Relaxed structures from a DFT study of these cases:
- a layer of atomic O on the Si-terminated NbSi2(10-12) surface; 4.9 O atoms/nm²
- subsurface interstitial O under the Si-terminated NbSi2(10-12) surface
- inward diffusion of O at the Si-terminated NbSi2(10-12) surface
- outward diffusion of O at the Si-terminated NbSi2(10-12) surface
- the transition state for diffusion of O into the Si-terminated NbSi2(10-12) surface

They can include metastable forms, forms that only their symmetry keeps from distorting, and reference structures, such as a clean host or a free molecule. Many lattices were held, and may come from another functional. Learned potentials proposed many of the starting structures, and made any amorphous part.

A slab (24 Nb, 5 O and 52 Si atoms), relaxed in rev-vdW-DF2 with the first 24 atoms held:
81
Lattice="9.6135 0 0 0 10.6258 0 0 0 23.9" pbc="T T F"
Si 1.15 6.619 5.537
Si 5.957 6.619 5.537
Si 3.553 10.208 5.5
Si 8.36 10.208 5.5
Si 2.403 2.51 5.987
Si 7.21 2.51 5.987
Si 3.657 5.579 6.362
Si 8.464 5.579 6.362
Nb 1.202 9.098 6.381
Nb 6.008 9.098 6.381
Nb 0 1.47 6.812
Nb 4.807 1.47 6.812
Nb 1.202 4.468 7.243
Nb 6.008 4.468 7.243
Si 3.657 7.987 7.262
Si 8.464 7.987 7.262
Si 2.403 0.43 7.637
Si 7.21 0.43 7.637
Si 3.553 3.358 8.124
Si 8.36 3.358 8.124
Si 1.15 6.947 8.087
Si 5.957 6.947 8.087
Si 0 9.874 8.573
Si 4.807 9.874 8.573
Si 1.25 2.301 8.925
Si 6.057 2.303 8.932
Nb 3.59 5.841 8.982
Nb 8.395 5.838 8.984
Nb 2.397 8.82 9.417
Nb 7.196 8.82 9.414
Nb 3.605 1.194 9.848
Nb 8.413 1.197 9.829
Si 1.248 4.714 9.811
Si 6.048 4.723 9.816
Si 9.602 7.796 10.222
Si 4.814 7.806 10.255
Si 8.344 3.685 10.647
Si 1.141 0.087 10.709
Si 5.961 0.086 10.722
Si 3.533 3.683 10.662
Si 2.383 6.619 11.166
Si 7.16 6.654 11.158
Nb 1.191 2.579 11.537
Si 8.473 9.697 11.534
Nb 5.987 2.585 11.558
Si 3.66 9.684 11.572
Nb 9.601 5.58 11.939
Nb 4.771 5.573 11.955
Si 3.632 1.487 12.443
Si 8.464 1.457 12.443
Nb 1.201 8.572 12.408
Nb 6.016 8.612 12.543
Si 2.368 4.55 12.788
Si 7.208 4.549 12.761
Si 8.427 7.439 13.215
Si 1.116 0.44 13.314
Si 5.877 0.478 13.276
Si 3.585 7.48 13.34
Si 4.812 3.389 13.729
Si 9.554 3.383 13.679
Nb 8.365 9.931 14.074
Nb 3.482 9.999 14.147
Si 5.939 6.175 14.183
Si 1.155 6.36 14.22
Nb 7.194 2.367 14.51
Nb 2.386 2.351 14.558
O 6.6 8.804 14.821
Nb 8.328 5.336 14.927
Nb 3.523 5.209 14.993
Si 0.78 8.647 15.017
Si 9.531 1.383 15.351
O 3.629 1.055 15.627
Si 5.339 0.92 15.698
Si 5.94 4.303 15.816
O 2.281 8.935 15.836
Si 7.579 7.633 15.89
Si 3.588 7.723 15.852
Si 0.594 3.745 16.003
O 2.305 3.903 16.126
Si 5.483 9.204 16.133
O 6.615 8.354 17.103

A slab (24 Nb, 5 O and 52 Si atoms), relaxed in rev-vdW-DF2 with the first 24 atoms held:
81
Lattice="9.6135 0 0 0 10.6258 0 0 0 23.9" pbc="T T F"
Si 1.15 6.619 5.537
Si 5.957 6.619 5.537
Si 3.553 10.208 5.5
Si 8.36 10.208 5.5
Si 2.403 2.51 5.987
Si 7.21 2.51 5.987
Si 3.657 5.579 6.362
Si 8.464 5.579 6.362
Nb 1.202 9.098 6.381
Nb 6.008 9.098 6.381
Nb 0 1.47 6.812
Nb 4.807 1.47 6.812
Nb 1.202 4.468 7.243
Nb 6.008 4.468 7.243
Si 3.657 7.987 7.262
Si 8.464 7.987 7.262
Si 2.403 0.43 7.637
Si 7.21 0.43 7.637
Si 3.553 3.358 8.124
Si 8.36 3.358 8.124
Si 1.15 6.947 8.087
Si 5.957 6.947 8.087
Si 0 9.874 8.573
Si 4.807 9.874 8.573
Si 1.257 2.261 8.922
Si 6.062 2.31 8.929
Nb 3.596 5.829 8.964
Nb 8.401 5.834 8.983
Nb 2.395 8.844 9.404
Nb 7.196 8.833 9.425
Nb 8.413 1.192 9.841
Si 1.202 4.616 9.799
Si 6.04 4.735 9.83
Nb 3.611 1.206 9.851
Si 4.822 7.81 10.233
Si 9.581 7.823 10.229
Si 1.152 0.085 10.731
Si 5.963 0.107 10.717
Si 3.524 3.715 10.686
Si 8.339 3.68 10.67
Si 2.142 6.597 10.885
Si 7.177 6.634 11.165
Nb 1.204 2.565 11.551
Nb 5.992 2.609 11.555
Si 3.683 9.713 11.588
Si 8.497 9.682 11.567
Nb 4.782 5.614 11.985
Nb 9.581 5.584 11.965
O 2.971 7.11 12.296
Nb 1.229 8.575 12.447
Si 3.67 1.499 12.46
Si 8.477 1.457 12.46
Nb 6.046 8.612 12.493
Si 7.173 4.588 12.785
Si 2.359 4.501 12.877
Si 1.142 0.427 13.319
Si 5.974 0.47 13.268
Si 8.37 7.449 13.325
Si 9.587 3.368 13.682
Si 3.893 7.492 13.672
Si 4.847 3.372 13.764
Nb 8.448 9.92 14.157
Nb 3.604 10.022 14.225
Si 1.121 6.265 14.339
Si 6.035 6.38 14.286
Nb 7.215 2.391 14.531
Nb 2.412 2.335 14.585
Nb 8.376 5.262 14.959
Si 0.986 8.656 15.042
Nb 3.554 5.174 15.072
Si 5.807 8.954 15.151
Si 9.582 1.369 15.387
Si 5.39 0.925 15.595
O 3.683 1.056 15.673
Si 5.958 4.389 15.794
Si 8.498 7.659 15.851
Si 0.61 3.699 16.03
O 7.317 8.946 16.006
O 2.396 8.966 15.98
Si 3.666 7.71 16.064
O 2.318 3.839 16.183

A slab (24 Nb, 5 O and 52 Si atoms), relaxed in rev-vdW-DF2 with the first 24 atoms held:
81
Lattice="9.6135 0 0 0 10.6258 0 0 0 23.9" pbc="T T F"
Si 1.15 6.619 5.537
Si 5.957 6.619 5.537
Si 3.553 10.208 5.5
Si 8.36 10.208 5.5
Si 2.403 2.51 5.987
Si 7.21 2.51 5.987
Si 3.657 5.579 6.362
Si 8.464 5.579 6.362
Nb 1.202 9.098 6.381
Nb 6.008 9.098 6.381
Nb 0 1.47 6.812
Nb 4.807 1.47 6.812
Nb 1.202 4.468 7.243
Nb 6.008 4.468 7.243
Si 3.657 7.987 7.262
Si 8.464 7.987 7.262
Si 2.403 0.43 7.637
Si 7.21 0.43 7.637
Si 3.553 3.358 8.124
Si 8.36 3.358 8.124
Si 1.15 6.947 8.087
Si 5.957 6.947 8.087
Si 0 9.874 8.573
Si 4.807 9.874 8.573
Si 1.254 2.301 8.926
Si 6.066 2.309 8.921
Nb 3.591 5.834 8.968
Nb 8.397 5.837 8.98
Nb 2.405 8.815 9.439
Nb 7.192 8.818 9.4
Nb 3.616 1.208 9.823
Nb 8.414 1.201 9.828
Si 1.242 4.732 9.826
Si 6.054 4.719 9.818
Si 9.589 7.802 10.219
Si 4.808 7.777 10.26
Si 1.133 0.077 10.723
Si 5.975 0.099 10.702
Si 3.534 3.696 10.667
Si 8.37 3.69 10.667
Si 2.376 6.601 11.131
Si 7.173 6.62 11.161
Nb 6.015 2.582 11.545
Si 8.409 9.707 11.548
Si 3.757 9.778 11.503
Nb 1.209 2.574 11.55
Nb 4.797 5.559 11.971
Nb 9.598 5.611 11.987
Si 8.47 1.447 12.444
Si 3.652 1.521 12.416
Nb 1.051 8.556 12.468
Nb 6.016 8.578 12.497
Si 7.208 4.542 12.776
Si 2.367 4.573 12.842
Si 5.959 0.434 13.262
Si 1.092 0.461 13.295
Si 8.331 7.402 13.365
O 2.754 8.31 13.464
Si 3.992 7.234 13.598
Si 9.587 3.338 13.687
Si 4.843 3.357 13.735
Nb 8.447 9.89 14.147
Nb 3.541 10.101 14.152
Si 6.088 6.265 14.327
Si 1.076 6.207 14.409
Nb 7.219 2.331 14.514
Nb 2.421 2.296 14.553
Nb 8.353 5.191 14.975
Nb 3.56 5.144 15.074
Si 0.88 8.505 15.222
Si 5.699 8.859 15.19
Si 9.586 1.344 15.395
Si 5.396 0.807 15.62
O 3.691 1.037 15.642
Si 5.93 4.268 15.808
Si 8.396 7.591 15.939
O 2.425 8.886 15.909
Si 0.63 3.677 16.021
O 7.267 8.925 15.974
Si 3.728 7.626 16.071
O 2.337 3.784 16.171
